Relaxed crystal structures

BaMg2Ir2 (I4/mmm), relaxed in r2SCAN:
{"group": "I4/mmm", "cell": {"a": 4.478, "c": 11.039}, "sites": [["Ba", "2a", 0, 0, 0], ["Mg", "4d", 0, 0.5, 0.25], ["Ir", "4e", 0, 0, 0.3893]]}

YIr2Be2 (I4/mmm), relaxed in r2SCAN:
{"group": "I4/mmm", "cell": {"a": 4.145, "c": 8.788}, "sites": [["Y", "2a", 0, 0, 0], ["Ir", "4d", 0, 0.5, 0.25], ["Be", "4e", 0, 0, 0.3475]]}

MgIr2Be2 (I4/mmm), relaxed in r2SCAN:
{"group": "I4/mmm", "cell": {"a": 4.095, "c": 8.109}, "sites": [["Mg", "2a", 0, 0, 0], ["Ir", "4d", 0, 0.5, 0.25], ["Be", "4e", 0, 0, 0.3491]]}

CaIr2Be2 (I4/mmm), relaxed in r2SCAN:
{"group": "I4/mmm", "cell": {"a": 4.138, "c": 9.282}, "sites": [["Ca", "2a", 0, 0, 0], ["Ir", "4d", 0, 0.5, 0.25], ["Be", "4e", 0, 0, 0.3328]]}

ZrIr2Be2 (I4/mmm), relaxed in r2SCAN:
{"group": "I4/mmm", "cell": {"a": 4.04, "c": 8.381}, "sites": [["Zr", "2a", 0, 0, 0], ["Ir", "4d", 0, 0.5, 0.25], ["Be", "4e", 0, 0, 0.3662]]}

LuIr2Be2 (I4/mmm), relaxed in r2SCAN:
{"group": "I4/mmm", "cell": {"a": 4.134, "c": 8.491}, "sites": [["Lu", "2a", 0, 0, 0], ["Ir", "4d", 0, 0.5, 0.25], ["Be", "4e", 0, 0, 0.3515]]}

HfIr2Be2 (I4/mmm), relaxed in r2SCAN:
{"group": "I4/mmm", "cell": {"a": 4.034, "c": 8.295}, "sites": [["Hf", "2a", 0, 0, 0], ["Ir", "4d", 0, 0.5, 0.25], ["Be", "4e", 0, 0, 0.3669]]}
